Relaxed structures from a DFT study of these cases:
- an O vacancy with added H near the interface of amorphous Al2O3 on amorphous InGaZnO4
- an O vacancy near the interface of amorphous Al2O3 on amorphous InGaZnO4

They can include metastable forms and reference structures, such as a clean host or a free molecule. Learned potentials proposed many of the starting structures, and made any amorphous part.

A periodic cell (Al52Ga20HIn20O157Zn20, charge +3), relaxed in r2SCAN:
270
Lattice="11 0 0 0 11 0 0 0 25.6374" pbc="T T T"
O 7.541 9.483 0.217
O 0.248 9.917 0.237
Ga 8.286 3.753 0.294
In 2.564 3.948 0.502
O 5.662 7.197 0.648
Zn 6.94 0.261 0.681
Zn 3.522 0.544 0.669
Ga 5.676 5.309 1.041
In 9.38 9.092 1.023
O 8.956 5.331 1.076
In 3.546 7.511 1.084
O 5.827 3.24 1.155
In 10.932 6.145 1.156
O 1.37 7.726 1.151
O 3.826 5.376 1.363
O 9.077 2.666 1.595
Zn 10.981 2.906 1.627
O 0.402 0.976 1.734
O 3.072 2.194 1.669
O 3.288 9.865 1.654
Zn 1.415 9.652 1.839
O 0.911 4.487 2.197
O 5.793 0.298 2.373
O 8.738 10.635 2.417
Ga 5.727 2.136 2.543
O 9.608 7.566 2.522
O 6.369 5.59 2.832
Zn 8.418 5.842 2.904
Ga 10.311 0.332 3.038
O 4.235 7.736 3.096
Ga 2.808 2.035 3.46
Zn 8.812 2.924 3.47
O 0.345 9.762 3.506
In 4.205 9.92 3.532
O 7.105 2.153 3.8
O 0.984 6.732 3.757
O 4.556 2.728 3.881
Zn 4.904 4.739 3.87
Ga 1.294 4.896 3.988
Ga 10.674 8.014 3.967
In 7.303 10.947 4.064
O 9.354 4.581 4.239
In 5.986 7.351 4.226
O 2.9 0.435 4.344
Zn 2.803 7.157 4.256
O 10.078 1.505 4.447
O 1.621 3.046 4.389
O 5.955 9.422 4.52
O 3.167 5.236 4.595
O 7.892 6.932 4.919
Zn 1.516 10.209 5.044
O 2.876 8.857 5.15
Ga 5.768 2.503 5.419
O 8.7 10.065 5.382
O 6.137 4.332 5.455
Zn 0.134 2.965 5.651
O 10.591 8.162 5.784
O 6.642 0.984 5.936
In 8.234 5.05 5.889
O 0.827 4.923 5.967
O 5.072 6.887 6.111
In 9.729 0.541 6.351
In 2.801 4.106 6.404
In 8.561 8.255 6.472
O 4.224 2.426 6.591
Zn 0.208 6.564 6.717
O 0.736 10.758 6.755
Zn 2.848 0.977 6.943
In 3.855 8.316 6.901
O 9.802 2.596 7.051
O 1.563 2.523 7.185
Zn 5.632 5.401 7.251
O 4.148 10.423 7.289
O 9.291 6.384 7.394
In 6.333 10.844 7.596
O 7.388 4.399 7.697
O 1.679 7.697 7.656
O 7.057 8.872 7.798
Ga 0.824 9.331 7.922
O 8.445 0.435 8.05
O 4.034 4.569 8.096
In 8.093 2.567 8.39
Ga 4.475 2.723 8.52
O 6.124 1.853 8.669
In 0.248 3.064 8.74
O 10.167 9.12 8.818
Zn 8.312 5.606 8.966
O 4.166 8.319 9.014
O 3.37 1.208 9.084
O 6.072 6.141 9.215
Ga 3.861 10.236 9.193
O 1.95 9.836 9.374
O 9.395 3.888 9.553
Zn 2.288 7.543 9.562
In 6.284 8.201 9.626
O 10.937 1.264 9.827
O 5.679 10.363 9.81
In 9.403 10.92 9.805
Zn 1.701 0.655 10.028
O 1.664 3.886 10.041
Ga 10.024 7.795 10.137
Ga 4.746 5.295 10.18
O 8.329 7.151 10.289
O 4.631 3.433 10.354
Zn 6.19 1.218 10.538
O 0.54 6.913 10.477
O 8.167 1.427 10.614
O 3.244 6.334 10.725
Ga 2.985 3.056 11.105
In 9.176 3.018 11.506
O 10.05 9.45 11.492
H 0.011 9.608 11.469
O 2.461 1.38 11.664
In 1.22 5.246 11.655
O 3.415 9.275 11.817
O 5.467 5.848 11.954
Zn 7.483 6.303 11.974
Ga 4.261 7.419 11.959
O 5.928 8.416 11.977
O 5.33 1.14 12.22
O 10.971 3.397 12.333
Zn 5.041 10.261 12.318
O 8.231 4.608 12.415
O 2.83 4.106 12.605
Ga 1.646 1.344 13.22
O 8.315 7.789 13.222
Ga 2.369 8.999 13.334
Zn 4.455 4.772 13.379
Ga 9.829 8.822 13.369
O 3.284 7.252 13.481
O 0.592 8.213 13.466
O 8.001 2.038 13.644
O 0.428 5.533 13.598
Ga 6.108 1.887 13.666
Ga 6.684 8.427 13.807
O 6.011 3.704 13.917
O 1.615 10.681 13.876
Al 7.814 4.041 14.036
Al 0.013 3.888 14.106
O 6.284 10.182 14.086
O 0.744 2.248 14.418
Al 0.63 6.878 14.666
O 9.584 10.018 14.716
O 9.406 3.689 14.912
O 7.494 5.569 14.997
In 9.287 1.102 15.058
O 3.175 9.154 15.083
O 5.737 7.565 15.221
O 5.376 1.42 15.349
O 4.177 5.606 15.294
Al 3.684 7.422 15.314
O 10.201 7.246 15.623
O 2.005 6.676 15.683
Al 2.037 10.351 15.698
Al 6.177 10.881 15.711
O 3.073 3.314 15.761
Al 5.865 5.668 15.82
O 0.686 4.199 15.965
Al 2.498 4.975 16.055
Al 8.625 6.487 16.072
Al 1.397 2.467 16.152
O 7.8 0.275 16.314
O 2.27 0.957 16.278
O 8.179 8.252 16.337
Al 9.867 8.979 16.276
Al 4.62 2.715 16.39
O 0.555 9.612 16.367
O 10.547 1.853 16.607
Al 9.803 3.559 16.741
O 5.775 4.062 16.731
O 5.518 9.694 16.801
Al 6.526 8.192 16.953
O 8.93 5.117 17.187
O 8.079 2.768 17.281
O 6.689 6.359 17.345
O 3.95 7.595 17.285
Al 7.277 4.293 17.641
O 2.768 10.128 17.658
O 2.516 5.154 17.826
Al 7.857 1.129 17.871
O 4.306 1.911 17.912
Al 4.203 9.235 17.875
O 1.559 2.562 18.053
Al 1.041 9.564 18.084
Al 2.658 1.026 18.15
Al 2.728 6.816 18.346
O 10.146 9.076 18.407
O 10.336 3.501 18.526
O 1.375 7.921 18.552
O 6.442 0.484 18.669
Al 10.878 1.758 18.662
Al 1.173 4.275 18.689
O 6.739 8.463 18.721
O 0.888 0.182 18.807
O 9.314 0.78 18.786
O 0.129 5.723 18.865
Al 9.463 5.035 19.238
Al 7.208 6.755 19.171
O 7.477 4.732 19.337
O 8.953 6.827 19.306
Al 10.707 7.404 19.256
Al 5.099 1.485 19.491
O 4.541 9.3 19.645
Al 9.46 10.242 19.638
Al 6.361 9.924 19.827
O 3.34 0.855 19.876
O 3.442 6.7 19.956
O 5.934 6.357 20.345
O 0.451 1.892 20.437
O 5.985 2.778 20.447
O 1.877 4.218 20.365
O 7.986 10.132 20.512
Al 0.971 0.172 20.711
Al 6.133 4.597 20.807
Al 4.832 7.726 20.767
O 2.062 9.735 20.825
O 5.551 0.323 20.899
O 9.77 4.704 20.953
O 0.105 7.461 20.98
O 10.457 10.302 21.041
Al 3.752 10.44 20.966
Al 2.94 5.453 21.094
Al 1.279 2.972 21.497
O 6.195 8.749 21.461
O 4.37 4.548 21.648
Al 6.589 1.638 21.83
Al 0.048 5.776 21.835
Al 1.653 8.161 21.774
O 3.597 8.238 22.01
O 8.252 2.332 22.25
O 1.812 6.274 22.173
Al 7.577 9.597 22.154
O 7.179 4.847 22.3
Al 8.86 4.184 22.399
O 0.979 0.452 22.516
O 2.676 2.433 22.505
O 0.428 3.969 22.644
O 3.846 10.915 22.767
Al 4.122 3.347 22.929
Al 10.593 10.222 22.857
O 6.977 0.09 23.014
O 9.056 9.069 22.991
O 5.59 2.375 23.131
O 9.773 5.933 23.099
Al 2.445 0.832 23.306
O 0.757 8.848 23.269
O 5.008 6.44 23.588
Al 4.125 7.909 23.643
Al 6.565 5.763 23.698
Al 9.263 7.454 23.77
Al 5.332 10.832 23.752
Al 8.693 1.714 23.871
O 9.99 0.526 24.177
O 9.304 3.536 24.205
O 7.561 7.17 24.192
O 5.339 9.125 24.245
Al 0.09 3.939 24.338
O 4.044 3.474 24.693
O 2.813 8.055 24.782
O 2.123 0.521 24.966
Al 5.699 2.639 25.017
Al 1.027 8.398 25.013
O 6.683 4.616 25.087
O 5.182 0.808 25.247
O 7.489 1.954 25.18
O 0.991 5.152 25.222
O 10.257 7.661 25.23
Al 6.532 8.225 25.196
O 0.582 2.581 25.347
Al 0.42 0.748 25.494

A periodic cell (Al52Ga20HIn20O157Zn20, charge +3), relaxed in r2SCAN:
270
Lattice="11 0 0 0 11 0 0 0 25.6374" pbc="T T T"
O 7.555 9.489 0.237
O 0.266 9.932 0.249
Ga 8.292 3.765 0.304
In 2.576 3.97 0.5
O 5.674 7.191 0.628
Zn 6.956 0.269 0.703
Zn 3.536 0.566 0.695
In 9.399 9.111 1.041
Ga 5.69 5.315 1.054
O 8.973 5.344 1.077
In 3.57 7.531 1.084
O 5.848 3.257 1.167
In 10.949 6.163 1.176
O 1.392 7.74 1.156
O 3.839 5.393 1.368
O 9.082 2.681 1.605
Zn 10.985 2.926 1.634
O 3.316 9.859 1.633
O 0.413 0.999 1.747
O 3.082 2.229 1.669
Zn 1.441 9.669 1.847
O 0.923 4.496 2.213
O 5.806 0.318 2.383
O 8.751 10.655 2.434
O 9.622 7.581 2.538
Ga 5.747 2.156 2.56
O 6.394 5.611 2.843
Zn 8.436 5.855 2.907
Ga 10.323 0.356 3.054
O 4.289 7.753 3.091
Ga 2.817 2.074 3.46
Zn 8.822 2.939 3.484
O 0.356 9.783 3.498
In 4.244 9.941 3.511
O 1.005 6.762 3.744
O 7.118 2.166 3.814
O 4.569 2.756 3.886
Zn 4.929 4.771 3.886
Ga 1.314 4.924 3.991
Ga 10.696 8.039 3.977
In 7.33 10.978 4.095
O 9.358 4.599 4.245
Zn 2.832 7.186 4.232
O 2.918 0.446 4.262
In 6.025 7.386 4.25
O 1.65 3.065 4.441
O 10.095 1.533 4.462
O 5.977 9.459 4.542
O 3.183 5.267 4.584
O 7.925 6.974 4.954
Zn 1.559 10.251 5.005
O 2.908 8.889 5.113
Ga 5.737 2.521 5.445
O 8.727 10.101 5.419
O 6.13 4.343 5.482
Zn 0.121 3.037 5.676
O 10.646 8.22 5.796
O 0.836 4.966 5.938
In 8.243 5.077 5.897
O 6.663 1.039 5.969
O 5.08 6.899 6.109
In 9.757 0.582 6.38
In 2.804 4.141 6.39
In 8.629 8.289 6.53
O 4.167 2.429 6.591
Zn 0.248 6.598 6.718
O 0.824 10.843 6.728
In 3.873 8.351 6.875
Zn 2.75 1.01 7.013
O 9.787 2.642 7.058
O 1.545 2.648 7.294
Zn 5.637 5.425 7.269
O 4.16 10.462 7.26
O 9.345 6.37 7.369
O 1.736 7.731 7.593
In 6.345 10.856 7.592
O 7.403 4.438 7.713
O 7.067 8.885 7.792
Ga 0.821 9.343 7.834
O 8.451 0.458 8.068
O 4.015 4.587 8.109
In 8.048 2.568 8.366
Ga 4.416 2.734 8.527
O 6.071 1.895 8.68
O 10.157 9.114 8.658
In 0.187 3.095 8.806
Zn 8.389 5.616 8.964
O 4.194 8.358 8.995
O 3.323 1.218 9.093
Ga 3.871 10.272 9.144
O 6.053 6.161 9.21
O 1.967 9.841 9.307
Zn 2.299 7.709 9.534
O 9.324 3.854 9.613
In 6.31 8.215 9.615
O 10.928 1.256 9.787
O 5.672 10.383 9.79
In 9.396 10.895 9.842
Zn 1.662 0.598 10.069
Ga 4.752 5.312 10.172
O 8.371 7.134 10.246
Ga 10.045 7.95 10.158
O 4.515 3.465 10.373
O 1.377 3.873 10.415
O 0.593 7.045 10.431
Zn 6.113 1.197 10.532
O 8.066 1.381 10.589
O 3.272 6.42 10.676
Ga 2.92 3.095 11.213
O 9.83 9.453 11.318
In 8.885 2.979 11.527
H 0.355 3.261 11.647
O 2.409 1.39 11.694
In 1.514 5.65 11.719
O 5.476 5.884 11.941
Zn 7.532 6.362 11.946
O 3.385 9.289 11.865
Ga 4.294 7.474 11.957
O 5.926 8.466 11.977
O 5.261 1.165 12.236
O 10.755 3.002 12.396
Zn 5.006 10.28 12.365
O 8.22 4.65 12.457
O 2.847 4.216 12.658
Ga 9.802 8.908 13.071
O 8.309 7.779 13.226
Ga 1.637 1.205 13.26
Ga 2.27 8.947 13.318
Zn 4.504 4.825 13.391
O 3.208 7.177 13.405
O 0.515 8.128 13.395
O 0.36 5.427 13.476
O 7.955 2.035 13.608
Ga 6.061 1.895 13.678
Ga 6.698 8.439 13.811
O 6.003 3.71 13.933
O 1.504 10.589 13.938
Al 0.022 3.822 14.118
Al 7.794 4.065 14.066
O 6.245 10.19 14.101
O 0.939 2.32 14.403
O 9.573 10.028 14.519
Al 0.534 6.78 14.587
O 9.402 3.637 14.884
In 9.229 1.085 15.036
O 7.475 5.559 15.029
O 3.097 9.086 15.061
O 5.724 7.572 15.21
O 4.171 5.606 15.31
Al 3.626 7.382 15.294
O 5.375 1.437 15.379
O 1.941 6.609 15.58
O 10.15 7.166 15.578
Al 6.142 10.881 15.727
O 3.08 3.311 15.817
Al 1.989 10.28 15.764
Al 5.854 5.69 15.857
O 0.654 4.183 15.96
Al 9.839 8.944 15.963
Al 2.471 4.958 16.058
Al 8.576 6.476 16.131
Al 1.424 2.442 16.162
O 7.791 0.22 16.305
O 2.264 0.91 16.284
O 8.186 8.292 16.297
Al 4.619 2.719 16.44
O 0.439 9.591 16.401
O 10.55 1.822 16.54
Al 9.822 3.529 16.727
O 5.769 4.079 16.777
O 5.471 9.689 16.809
Al 6.541 8.234 16.951
O 8.079 2.704 17.244
O 8.92 5.066 17.184
O 6.741 6.409 17.328
O 3.911 7.556 17.268
O 2.697 10.054 17.638
Al 7.3 4.218 17.653
O 2.483 5.146 17.822
Al 7.868 1.074 17.872
O 4.289 1.879 17.936
Al 4.156 9.195 17.877
O 1.547 2.54 18.055
Al 0.938 9.516 18.14
Al 2.631 0.978 18.169
Al 2.719 6.79 18.373
O 10.324 3.464 18.52
O 1.366 7.872 18.555
O 6.44 0.463 18.671
Al 10.882 1.736 18.692
Al 1.168 4.253 18.713
O 6.766 8.478 18.718
O 10.202 9.053 18.661
O 0.896 0.177 18.824
O 9.323 0.758 18.796
O 0.12 5.687 18.92
Al 7.213 6.762 19.163
O 7.478 4.683 19.336
Al 9.458 4.998 19.266
O 8.948 6.781 19.312
Al 10.698 7.383 19.313
Al 5.086 1.446 19.511
O 4.534 9.263 19.637
Al 9.458 10.251 19.723
Al 6.357 9.91 19.841
O 3.329 0.794 19.887
O 3.453 6.677 19.971
O 5.941 6.336 20.319
O 1.899 4.197 20.376
O 0.464 1.894 20.454
O 5.98 2.746 20.457
O 7.966 10.158 20.553
Al 0.974 0.173 20.746
Al 6.139 4.574 20.801
Al 4.842 7.7 20.776
O 2.025 9.708 20.837
O 5.54 0.289 20.909
O 9.771 4.672 20.983
O 0.092 7.43 21.036
Al 3.735 10.374 20.997
Al 2.951 5.436 21.111
O 10.433 10.377 21.126
Al 1.3 2.962 21.521
O 6.209 8.718 21.459
O 4.388 4.535 21.647
Al 6.591 1.611 21.841
Al 1.637 8.15 21.801
Al 0.06 5.75 21.868
O 3.61 8.28 22.001
O 1.837 6.272 22.19
Al 7.572 9.583 22.182
O 8.25 2.32 22.265
O 7.176 4.842 22.299
Al 8.845 4.165 22.416
O 1.006 0.466 22.548
O 2.704 2.432 22.515
O 0.469 3.978 22.663
O 3.851 10.904 22.79
Al 4.146 3.346 22.937
Al 10.598 10.242 22.909
O 6.973 0.081 23.031
O 9.058 9.069 23.02
O 5.601 2.361 23.143
O 9.787 5.917 23.134
Al 2.471 0.842 23.334
O 0.761 8.856 23.293
O 5.016 6.453 23.535
Al 4.14 7.925 23.638
Al 6.567 5.77 23.695
Al 9.279 7.45 23.788
Al 5.336 10.84 23.776
Al 8.7 1.716 23.889
O 9.999 0.536 24.206
O 9.31 3.532 24.208
O 7.569 7.171 24.193
O 5.358 9.127 24.252
Al 0.092 3.961 24.351
O 4.065 3.49 24.698
O 2.827 8.057 24.777
O 2.139 0.545 24.993
Al 5.714 2.647 25.03
Al 1.043 8.406 25.03
O 6.691 4.622 25.084
O 7.498 1.958 25.195
O 0.998 5.17 25.236
O 10.269 7.672 25.249
Al 6.555 8.232 25.203
O 5.191 0.818 25.267
O 0.587 2.601 25.356
Al 0.436 0.768 25.515

A periodic cell (Al52Ga20HIn20O157Zn20, charge +1), relaxed in r2SCAN:
270
Lattice="11 0 0 0 11 0 0 0 25.6374" pbc="T T T"
O 7.573 9.496 0.2
O 0.288 9.934 0.227
Ga 8.304 3.761 0.319
In 2.57 3.947 0.505
Zn 3.593 0.556 0.723
O 5.688 7.193 0.662
Zn 7.029 0.28 0.763
In 9.409 9.119 1.021
Ga 5.686 5.302 1.066
O 8.957 5.346 1.078
In 3.565 7.508 1.124
O 5.859 3.255 1.169
In 10.938 6.164 1.177
O 1.391 7.742 1.155
O 3.835 5.376 1.345
O 9.087 2.684 1.627
O 0.389 0.983 1.745
O 3.053 2.199 1.682
Zn 10.99 2.912 1.664
O 3.29 9.901 1.722
Zn 1.42 9.665 1.855
O 0.915 4.506 2.173
O 5.795 0.346 2.367
O 8.696 10.68 2.367
O 9.567 7.571 2.497
Ga 5.75 2.173 2.579
O 6.348 5.583 2.863
Zn 8.381 5.853 2.912
Ga 10.265 0.356 3.044
O 4.196 7.708 3.128
O 0.274 9.754 3.45
Ga 2.771 2.066 3.475
Zn 8.816 2.938 3.516
In 4.139 9.918 3.625
O 0.952 6.74 3.71
O 7.104 2.194 3.853
O 4.523 2.765 3.858
Zn 4.879 4.768 3.932
Ga 1.244 4.902 3.983
Ga 10.614 7.993 3.955
In 7.257 10.951 4.077
O 9.314 4.628 4.238
O 1.5 3.036 4.325
Zn 2.769 7.147 4.31
In 5.945 7.348 4.305
O 2.808 0.481 4.435
O 5.931 9.399 4.447
O 10.011 1.495 4.458
O 3.108 5.219 4.592
O 7.851 6.981 4.988
Zn 1.373 10.111 5.044
O 2.841 8.879 5.149
Ga 5.681 2.529 5.432
O 8.651 10.078 5.385
O 6.105 4.341 5.523
Zn 0.07 2.964 5.67
O 10.597 8.205 5.743
O 6.226 0.838 5.768
O 0.772 4.952 5.929
In 8.21 5.088 5.92
O 4.899 6.88 6.122
In 9.635 0.538 6.429
O 4.067 2.529 6.506
In 2.69 4.195 6.459
Zn 2.738 0.994 6.56
In 8.579 8.321 6.601
Zn 0.223 6.613 6.741
O 0.647 10.776 6.707
O 9.718 2.589 7.035
In 3.741 8.347 6.997
O 1.493 2.497 7.125
Zn 5.623 5.513 7.341
O 9.331 6.373 7.3
O 3.892 10.538 7.313
O 1.666 7.722 7.639
In 6.141 10.908 7.584
O 6.812 8.898 7.679
O 7.376 4.547 7.796
Ga 0.688 9.315 7.86
O 8.212 0.517 7.993
O 3.958 4.595 8.156
In 8.009 2.646 8.425
Ga 4.339 2.741 8.414
O 5.974 1.932 8.456
O 9.982 8.967 8.491
In 0.22 2.719 8.78
Zn 8.598 5.617 8.96
O 4 8.458 9.078
O 5.809 6.288 9.231
Ga 3.523 10.447 9.19
O 3.269 1.427 9.253
O 1.698 9.877 9.365
O 9.558 3.945 9.472
In 6.223 8.32 9.613
Zn 2.225 7.727 9.761
O 5.341 10.544 9.839
O 10.358 1.174 9.952
O 1.637 3.714 10.009
In 8.57 10.825 10.011
Ga 4.555 5.254 10.074
Ga 9.977 7.992 10.098
O 8.326 7.118 10.203
O 4.588 3.393 10.441
O 0.442 6.903 10.355
Zn 5.839 1.548 10.487
O 7.744 1.929 10.488
Zn 0.62 10.866 10.684
Ga 2.799 2.478 10.809
O 3.078 6.193 10.834
O 10.254 9.45 11.316
In 9.231 3.025 11.355
In 1.057 5.177 11.417
O 1.899 0.982 11.515
O 3.267 9.054 11.728
Zn 4.869 10.15 11.825
Zn 7.49 6.348 11.862
O 5.418 5.663 11.95
Ga 4.218 7.191 12.084
O 5.816 8.335 12.055
O 5.257 0.963 12.251
O 10.959 3.452 12.275
O 8.357 4.691 12.356
O 3.075 2.981 12.668
Zn 4.8 3.903 12.664
H 8.32 0.462 12.881
Ga 9.953 8.837 13.032
O 8.341 7.86 13.126
Ga 2.037 1.472 13.257
O 8.284 1.31 13.353
Ga 2.423 9.033 13.379
O 0.742 5.4 13.541
O 0.681 8.21 13.473
O 3.273 7.254 13.604
Ga 6.277 1.415 13.671
O 6.366 3.289 13.69
Ga 6.721 8.537 13.755
Al 7.88 4.183 13.946
Al 0.065 3.81 14.048
O 1.901 10.774 13.974
O 6.511 10.312 14.197
O 0.747 2.153 14.393
O 9.72 9.969 14.486
Al 0.771 6.809 14.558
O 9.361 3.484 14.778
O 7.514 5.594 14.946
In 9.642 0.999 15.038
O 5.86 7.63 15.238
O 3.234 9.127 15.191
O 5.523 1.401 15.44
O 10.263 7.148 15.445
Al 3.698 7.414 15.387
O 4.22 5.668 15.469
O 3.108 3.319 15.78
Al 5.904 5.739 15.817
O 2 6.665 15.763
Al 2.132 10.365 15.76
O 0.62 4.149 15.94
Al 9.982 8.907 15.913
Al 6.366 10.904 15.862
Al 8.697 6.489 16.013
Al 2.619 5.003 16.077
Al 1.433 2.474 16.154
O 8.039 0.277 16.338
O 2.32 0.982 16.349
O 8.334 8.259 16.337
Al 4.693 2.721 16.379
O 0.541 9.652 16.394
O 5.882 4.065 16.647
O 10.635 1.838 16.675
Al 9.873 3.542 16.72
Al 6.651 8.214 16.943
O 5.618 9.702 16.86
O 8.998 5.108 17.092
O 8.171 2.779 17.304
O 6.791 6.378 17.328
O 4.013 7.601 17.342
Al 7.361 4.304 17.597
O 2.799 10.129 17.688
Al 8.006 1.145 17.886
O 4.374 1.953 17.927
O 2.56 5.152 17.855
Al 4.249 9.245 17.876
O 1.619 2.596 18.093
Al 1.029 9.572 18.135
Al 2.708 1.053 18.184
Al 2.776 6.822 18.363
O 10.39 3.526 18.539
O 6.546 0.508 18.641
O 1.44 7.927 18.573
Al 10.959 1.786 18.704
Al 1.23 4.292 18.724
O 6.85 8.471 18.726
O 10.288 9.099 18.674
O 0.968 0.216 18.858
O 9.402 0.824 18.884
O 0.195 5.738 18.93
Al 7.282 6.756 19.161
O 7.541 4.737 19.307
Al 9.535 5.033 19.274
O 9.021 6.806 19.326
Al 10.769 7.431 19.316
Al 5.187 1.498 19.477
O 4.616 9.311 19.651
Al 9.534 10.284 19.735
Al 6.44 9.927 19.82
O 3.429 0.871 19.887
O 3.498 6.71 19.98
O 5.996 6.364 20.329
O 1.938 4.239 20.404
O 0.522 1.921 20.485
O 6.053 2.789 20.457
O 8.036 10.159 20.555
Al 1.027 0.2 20.768
Al 6.194 4.607 20.799
Al 4.892 7.735 20.772
O 5.633 0.332 20.885
O 2.119 9.763 20.867
O 9.826 4.697 20.99
O 0.164 7.462 21.045
Al 3.822 10.457 20.974
Al 3.002 5.473 21.122
O 10.498 10.384 21.15
Al 1.352 2.996 21.538
O 6.256 8.745 21.476
O 4.436 4.56 21.656
Al 6.64 1.644 21.843
Al 1.711 8.179 21.808
Al 0.114 5.778 21.875
O 3.657 8.254 22.025
O 1.884 6.287 22.216
Al 7.623 9.606 22.183
O 8.299 2.339 22.27
O 7.227 4.862 22.302
Al 8.9 4.191 22.422
O 2.75 2.447 22.526
O 1.057 0.479 22.578
O 0.5 3.993 22.68
O 3.924 10.937 22.78
Al 4.188 3.369 22.945
Al 10.653 10.252 22.927
O 7.02 0.1 23.037
O 9.1 9.079 23.029
O 5.651 2.396 23.144
O 9.817 5.936 23.125
Al 2.53 0.853 23.349
O 0.817 8.867 23.3
O 5.045 6.438 23.589
Al 6.601 5.763 23.709
Al 4.168 7.91 23.662
Al 9.297 7.459 23.789
Al 5.391 10.833 23.791
Al 8.732 1.729 23.895
O 10.035 0.553 24.21
O 9.343 3.545 24.219
O 7.594 7.168 24.208
O 5.38 9.122 24.261
Al 0.12 3.964 24.364
O 4.082 3.479 24.707
O 2.863 8.065 24.809
O 2.19 0.547 25.007
Al 5.74 2.645 25.037
Al 1.071 8.402 25.035
O 6.707 4.611 25.087
O 7.531 1.964 25.202
O 1.01 5.19 25.23
O 10.29 7.675 25.243
Al 6.567 8.222 25.22
O 5.225 0.822 25.264
O 0.628 2.607 25.368
Al 0.478 0.771 25.52
